Relaxed structures from a DFT study of SiClOH adsorbed on Si-terminated Mo3Si(110)

They can include metastable forms and reference structures, such as a clean host or a free molecule. Learned potentials proposed many of the starting structures, and made any amorphous part.

A slab (ClHMo48OSi25), relaxed in rev-vdW-DF2 with the first 32 atoms held:
76
Lattice="11.9807 0 0 -3.9936 11.2955 0 0 0 22.5" pbc="T T F"
Si 5.99 0 6
Si 9.984 1.412 6
Si 1.997 2.824 6
Si 5.99 4.236 6
Si -1.997 5.648 6
Si 1.997 7.06 6
Si 5.99 8.472 6
Si -1.997 9.884 6
Mo 0.499 0.706 6.865
Mo 3.494 0.706 6.865
Mo -0.499 3.53 6.865
Mo 8.486 3.53 6.865
Mo 4.493 6.354 6.865
Mo 7.488 6.354 6.865
Mo 0.499 9.178 6.865
Mo 3.494 9.178 6.865
Mo 7.987 0.706 7.729
Mo 5.99 2.118 7.729
Mo 3.994 3.53 7.729
Mo 1.997 4.942 7.729
Mo 0 6.354 7.729
Mo -1.997 7.766 7.729
Mo 7.987 9.178 7.729
Mo 5.99 10.589 7.729
Mo 1.498 2.118 8.594
Mo 10.483 2.118 8.594
Mo 6.489 4.942 8.594
Mo 9.485 4.942 8.594
Mo 2.496 7.766 8.594
Mo 5.491 7.766 8.594
Mo -1.498 10.589 8.594
Mo 1.498 10.589 8.594
Si -0.001 0.009 9.444
Si 3.989 1.397 9.44
Si 8 2.829 9.434
Si -0.002 4.226 9.428
Si 4.001 5.658 9.429
Si 7.975 7.055 9.439
Si 0.006 8.49 9.44
Si 3.997 9.881 9.432
Mo 9.441 0.614 10.348
Mo 6.564 0.769 10.319
Mo 5.433 3.437 10.319
Mo 2.558 3.613 10.318
Mo 1.437 6.269 10.316
Mo -1.436 6.445 10.312
Mo -2.576 9.111 10.323
Mo 6.54 9.272 10.328
Mo 9.996 3.562 11.132
Mo 5.982 6.343 11.146
Mo 2.001 0.711 11.167
Mo 0.013 2.127 11.155
Mo 7.986 4.948 11.152
Mo 3.989 7.762 11.151
Mo 1.997 9.178 11.164
Mo 0.004 10.594 11.161
Mo 4.454 2.049 12.117
Mo 7.53 2.216 12.063
Mo 0.455 4.88 12.103
Mo 3.541 5.006 12.102
Mo 8.423 7.689 12.097
Mo -0.458 7.823 12.11
Mo 4.414 10.421 12.213
Mo 7.573 10.695 12.185
Si 6.039 0.064 12.706
Si 9.953 1.466 12.677
Si 2.048 2.89 12.69
Si 5.942 4.176 12.69
Si -1.954 5.719 12.683
Si 1.951 6.995 12.685
Si 6.037 8.493 12.682
Si -2.027 9.806 12.684
Si 5.305 11.167 14.359
Cl 7.382 10.749 14.886
H 7.78 0.345 15.937
O 8.748 0.292 15.861

A slab (ClHMo48OSi25), relaxed in rev-vdW-DF2 with the first 32 atoms held:
76
Lattice="11.9807 0 0 -3.9936 11.2955 0 0 0 22.5" pbc="T T F"
Si 5.99 0 6
Si 9.984 1.412 6
Si 1.997 2.824 6
Si 5.99 4.236 6
Si -1.997 5.648 6
Si 1.997 7.06 6
Si 5.99 8.472 6
Si -1.997 9.884 6
Mo 0.499 0.706 6.865
Mo 3.494 0.706 6.865
Mo -0.499 3.53 6.865
Mo 8.486 3.53 6.865
Mo 4.493 6.354 6.865
Mo 7.488 6.354 6.865
Mo 0.499 9.178 6.865
Mo 3.494 9.178 6.865
Mo 7.987 0.706 7.729
Mo 5.99 2.118 7.729
Mo 3.994 3.53 7.729
Mo 1.997 4.942 7.729
Mo 0 6.354 7.729
Mo -1.997 7.766 7.729
Mo 7.987 9.178 7.729
Mo 5.99 10.589 7.729
Mo 1.498 2.118 8.594
Mo 10.483 2.118 8.594
Mo 6.489 4.942 8.594
Mo 9.485 4.942 8.594
Mo 2.496 7.766 8.594
Mo 5.491 7.766 8.594
Mo -1.498 10.589 8.594
Mo 1.498 10.589 8.594
Si 0 0.012 9.439
Si 3.992 1.397 9.436
Si 7.992 2.819 9.432
Si -0.007 4.227 9.426
Si 4.006 5.658 9.441
Si 7.972 7.047 9.441
Si 0.008 8.477 9.429
Si 3.986 9.882 9.434
Mo 9.414 0.621 10.336
Mo 5.456 3.437 10.316
Mo 2.564 3.616 10.317
Mo 1.44 6.268 10.316
Mo -1.439 6.44 10.316
Mo -2.562 9.091 10.313
Mo 6.526 9.275 10.326
Mo 6.562 0.776 10.36
Mo 0.012 2.134 11.139
Mo 9.989 3.538 11.145
Mo -0.03 10.566 11.134
Mo 1.988 0.705 11.155
Mo 7.987 4.939 11.166
Mo 5.987 6.344 11.16
Mo 3.992 7.763 11.166
Mo 1.991 9.165 11.15
Mo 4.416 2.056 12.068
Mo 0.455 4.88 12.104
Mo 3.548 5.001 12.113
Mo 8.447 7.705 12.109
Mo -0.456 7.829 12.103
Mo 7.533 10.674 12.109
Mo 7.629 2.242 12.203
Mo 4.404 10.451 12.171
Si 5.899 0.005 12.698
Si 10.002 1.381 12.683
Si 2.035 2.892 12.688
Si 5.948 4.16 12.708
Si -1.95 5.71 12.685
Si 1.951 6.991 12.687
Si 6.057 8.517 12.688
Si -2.055 9.819 12.686
Si 7.385 0.953 14.283
O 4.27 10.75 14.446
H 5.149 10.765 14.873
Cl 6.827 1.402 16.233

A slab (ClHMo48OSi25), relaxed in rev-vdW-DF2 with the first 32 atoms held:
76
Lattice="11.9807 0 0 -3.9936 11.2955 0 0 0 22.5" pbc="T T F"
Si 5.99 0 6
Si 9.984 1.412 6
Si 1.997 2.824 6
Si 5.99 4.236 6
Si -1.997 5.648 6
Si 1.997 7.06 6
Si 5.99 8.472 6
Si -1.997 9.884 6
Mo 0.499 0.706 6.865
Mo 3.494 0.706 6.865
Mo -0.499 3.53 6.865
Mo 8.486 3.53 6.865
Mo 4.493 6.354 6.865
Mo 7.488 6.354 6.865
Mo 0.499 9.178 6.865
Mo 3.494 9.178 6.865
Mo 7.987 0.706 7.729
Mo 5.99 2.118 7.729
Mo 3.994 3.53 7.729
Mo 1.997 4.942 7.729
Mo 0 6.354 7.729
Mo -1.997 7.766 7.729
Mo 7.987 9.178 7.729
Mo 5.99 10.589 7.729
Mo 1.498 2.118 8.594
Mo 10.483 2.118 8.594
Mo 6.489 4.942 8.594
Mo 9.485 4.942 8.594
Mo 2.496 7.766 8.594
Mo 5.491 7.766 8.594
Mo -1.498 10.589 8.594
Mo 1.498 10.589 8.594
Si 0.005 0.015 9.44
Si 3.995 1.402 9.444
Si 7.983 2.826 9.431
Si -0.006 4.217 9.44
Si 4.005 5.653 9.439
Si 7.979 7.049 9.429
Si 0.002 8.481 9.428
Si 3.98 9.879 9.435
Mo 9.411 0.642 10.317
Mo 5.442 3.435 10.328
Mo 2.577 3.596 10.323
Mo 1.436 6.262 10.313
Mo -1.437 6.438 10.316
Mo -2.558 9.094 10.318
Mo 6.547 9.271 10.319
Mo 6.535 0.798 10.351
Mo 5.999 6.364 11.146
Mo 1.984 9.144 11.132
Mo 1.992 0.701 11.168
Mo -0.005 2.113 11.162
Mo 9.983 3.529 11.164
Mo 7.992 4.946 11.151
Mo 3.995 7.759 11.152
Mo -0.015 10.579 11.155
Mo 0.458 4.883 12.11
Mo 3.557 5.019 12.097
Mo 8.439 7.701 12.102
Mo -0.455 7.827 12.103
Mo 4.453 10.494 12.064
Mo 7.526 10.66 12.117
Mo 4.41 2.014 12.185
Mo 7.571 2.287 12.212
Si 9.933 1.347 12.707
Si 2.028 2.901 12.684
Si 5.944 4.213 12.681
Si -1.951 5.712 12.685
Si 1.954 6.988 12.684
Si 6.038 8.532 12.69
Si -2.049 9.817 12.69
Si 2.022 11.235 12.677
Si 6.71 1.505 14.354
Cl 4.599 1.956 14.885
O 7.366 1.062 15.802
H 6.794 0.605 16.44

A slab (ClHMo48OSi25), relaxed in rev-vdW-DF2 with the first 32 atoms held:
76
Lattice="11.9807 0 0 -3.9936 11.2955 0 0 0 22.5" pbc="T T F"
Si 5.99 0 6
Si 9.984 1.412 6
Si 1.997 2.824 6
Si 5.99 4.236 6
Si -1.997 5.648 6
Si 1.997 7.06 6
Si 5.99 8.472 6
Si -1.997 9.884 6
Mo 0.499 0.706 6.865
Mo 3.494 0.706 6.865
Mo -0.499 3.53 6.865
Mo 8.486 3.53 6.865
Mo 4.493 6.354 6.865
Mo 7.488 6.354 6.865
Mo 0.499 9.178 6.865
Mo 3.494 9.178 6.865
Mo 7.987 0.706 7.729
Mo 5.99 2.118 7.729
Mo 3.994 3.53 7.729
Mo 1.997 4.942 7.729
Mo 0 6.354 7.729
Mo -1.997 7.766 7.729
Mo 7.987 9.178 7.729
Mo 5.99 10.589 7.729
Mo 1.498 2.118 8.594
Mo 10.483 2.118 8.594
Mo 6.489 4.942 8.594
Mo 9.485 4.942 8.594
Mo 2.496 7.766 8.594
Mo 5.491 7.766 8.594
Mo -1.498 10.589 8.594
Mo 1.498 10.589 8.594
Si 0.009 0.012 9.434
Si 3.98 1.403 9.441
Si 7.991 2.836 9.431
Si -0.001 4.231 9.438
Si 4.004 5.661 9.437
Si 7.986 7.043 9.444
Si 0.005 8.478 9.438
Si 3.984 9.869 9.433
Mo 9.42 0.614 10.317
Mo 6.547 0.793 10.317
Mo 5.428 3.445 10.319
Mo 2.531 3.622 10.319
Mo 1.448 6.275 10.306
Mo -1.424 6.407 10.34
Mo -2.56 9.092 10.317
Mo 6.552 9.261 10.316
Mo 9.973 3.509 11.135
Mo 1.994 0.709 11.164
Mo -0.01 2.108 11.156
Mo 7.982 4.929 11.162
Mo 5.997 6.358 11.162
Mo 3.997 7.773 11.16
Mo 2.004 9.185 11.157
Mo 0.002 10.599 11.158
Mo 4.442 2.064 12.115
Mo 7.532 2.18 12.109
Mo 3.552 5.025 12.078
Mo 8.448 7.714 12.119
Mo -0.421 7.876 12.055
Mo 4.447 10.525 12.104
Mo 7.531 10.652 12.108
Mo 0.405 4.806 12.194
Si 6.033 0.071 12.687
Si 9.939 1.354 12.687
Si 2.04 2.894 12.701
Si 5.943 4.175 12.688
Si -1.988 5.712 12.713
Si 1.937 6.976 12.68
Si 6.04 8.536 12.689
Si -2.038 9.823 12.69
Si -0.19 4.931 14.539
H 0.459 6.888 15.375
Cl -1.051 3.412 15.657
O 0.038 6.072 15.705

A slab (ClHMo48OSi25), relaxed in rev-vdW-DF2 with the first 32 atoms held:
76
Lattice="11.9807 0 0 -3.9936 11.2955 0 0 0 22.5" pbc="T T F"
Si 5.99 0 6
Si 9.984 1.412 6
Si 1.997 2.824 6
Si 5.99 4.236 6
Si -1.997 5.648 6
Si 1.997 7.06 6
Si 5.99 8.472 6
Si -1.997 9.884 6
Mo 0.499 0.706 6.865
Mo 3.494 0.706 6.865
Mo -0.499 3.53 6.865
Mo 8.486 3.53 6.865
Mo 4.493 6.354 6.865
Mo 7.488 6.354 6.865
Mo 0.499 9.178 6.865
Mo 3.494 9.178 6.865
Mo 7.987 0.706 7.729
Mo 5.99 2.118 7.729
Mo 3.994 3.53 7.729
Mo 1.997 4.942 7.729
Mo 0 6.354 7.729
Mo -1.997 7.766 7.729
Mo 7.987 9.178 7.729
Mo 5.99 10.589 7.729
Mo 1.498 2.118 8.594
Mo 10.483 2.118 8.594
Mo 6.489 4.942 8.594
Mo 9.485 4.942 8.594
Mo 2.496 7.766 8.594
Mo 5.491 7.766 8.594
Mo -1.498 10.589 8.594
Mo 1.498 10.589 8.594
Si 0.002 0.017 9.439
Si 3.987 1.395 9.44
Si 8.004 2.825 9.441
Si -0.004 4.228 9.43
Si 3.999 5.661 9.429
Si 7.981 7.051 9.434
Si 0.004 8.491 9.442
Si 3.996 9.887 9.434
Mo 6.565 0.773 10.323
Mo 5.433 3.438 10.313
Mo 2.56 3.616 10.317
Mo 1.438 6.273 10.317
Mo -1.435 6.445 10.316
Mo -2.581 9.12 10.323
Mo 6.536 9.269 10.301
Mo 9.443 0.612 10.368
Mo 0.015 2.129 11.14
Mo 10.001 3.565 11.137
Mo 5.981 6.337 11.139
Mo 2 0.714 11.17
Mo 7.988 4.94 11.153
Mo 3.994 7.771 11.161
Mo 1.996 9.18 11.166
Mo -0.008 10.584 11.165
Mo 4.448 2.065 12.113
Mo 7.538 2.2 12.093
Mo 0.455 4.882 12.108
Mo 3.542 5.009 12.096
Mo 8.442 7.678 12.082
Mo -0.459 7.843 12.107
Mo 4.391 10.422 12.188
Mo 7.538 10.681 12.232
Si 6.082 8.488 12.639
Si 6.017 0.084 12.691
Si 9.955 1.493 12.703
Si 2.037 2.89 12.688
Si 5.948 4.172 12.685
Si -1.947 5.717 12.688
Si 1.947 6.996 12.684
Si -2.058 9.825 12.715
Si 6.41 11.047 14.344
O 4.779 10.453 14.452
H 4.151 10.995 14.97
Cl 10.782 0.363 16.297
